Relaxed crystal structures

LiNi2CrO4 (Cmmm), relaxed in r2SCAN+U:
{"group": "Cmmm", "cell": {"a": 8.326, "b": 5.903, "c": 2.922}, "sites": [["Cr", "2a", 0, 0, 0], ["Li", "2b", 0.5, 0, 0], ["Ni", "4f", 0.25, 0.25, 0.5], ["O", "4g", 0.2404, 0, 0], ["O", "4j", 0, 0.2331, 0.5]]}

Li2CoCrO4 (P2/m), relaxed in r2SCAN+U:
{"group": "P2/m", "cell": {"a": 4.949, "b": 2.85, "c": 5.021, "beta": 109.23}, "sites": [["Cr", "1a", 0, 0, 0], ["Co", "1e", 0.5, 0.5, 0], ["Li", "1f", 0, 0.5, 0.5], ["Li", "1g", 0.5, 0, 0.5], ["O", "2m", 0.7339, 0, 0.221], ["O", "2n", 0.249, 0.5, 0.2265]]}

Li2NiCrO4 (P2/m), relaxed in r2SCAN+U:
{"group": "P2/m", "cell": {"a": 5.041, "b": 2.882, "c": 5.043, "beta": 110.18}, "sites": [["Cr", "1a", 0, 0, 0], ["Ni", "1e", 0.5, 0.5, 0], ["Li", "1f", 0, 0.5, 0.5], ["Li", "1g", 0.5, 0, 0.5], ["O", "2m", 0.7506, 0, 0.2178], ["O", "2n", 0.2301, 0.5, 0.2344]]}

LiCo2CrO4 (Cmmm), relaxed in r2SCAN+U:
{"group": "Cmmm", "cell": {"a": 8.447, "b": 5.948, "c": 2.967}, "sites": [["Cr", "2a", 0, 0, 0], ["Li", "2b", 0.5, 0, 0], ["Co", "4f", 0.25, 0.25, 0.5], ["O", "4g", 0.2382, 0, 0], ["O", "4j", 0, 0.2292, 0.5]]}

LiNi2CrO4 (I4/mmm), relaxed in r2SCAN+U:
{"group": "I4/mmm", "cell": {"a": 4.093, "c": 8.443}, "sites": [["Cr", "2a", 0, 0, 0], ["Li", "2b", 0, 0, 0.5], ["Ni", "4d", 0, 0.5, 0.25], ["O", "4c", 0, 0.5, 0], ["O", "4e", 0, 0, 0.2351]]}

LiNi2CrO4 (Fmmm), relaxed in r2SCAN+U:
{"group": "Fmmm", "cell": {"a": 5.852, "b": 11.614, "c": 8.386}, "sites": [["Cr", "8h", 0, 0.128, 0], ["Li", "8h", 0, 0.3779, 0], ["Ni", "8d", 0.25, 0, 0.25], ["Ni", "8f", 0.25, 0.25, 0.25], ["O", "8g", 0.2309, 0, 0], ["O", "8e", 0.25, 0.25, 0], ["O", "16m", 0, 0.1251, 0.2379]]}

LiNi2CrO4 (P2/m), relaxed in r2SCAN+U:
{"group": "P2/m", "cell": {"a": 5.007, "b": 2.956, "c": 5.035, "beta": 108.42}, "sites": [["Cr", "1a", 0, 0, 0], ["Ni", "1e", 0.5, 0.5, 0], ["Li", "1f", 0, 0.5, 0.5], ["Ni", "1g", 0.5, 0, 0.5], ["O", "2m", 0.7475, 0, 0.2403], ["O", "2n", 0.235, 0.5, 0.2402]]}
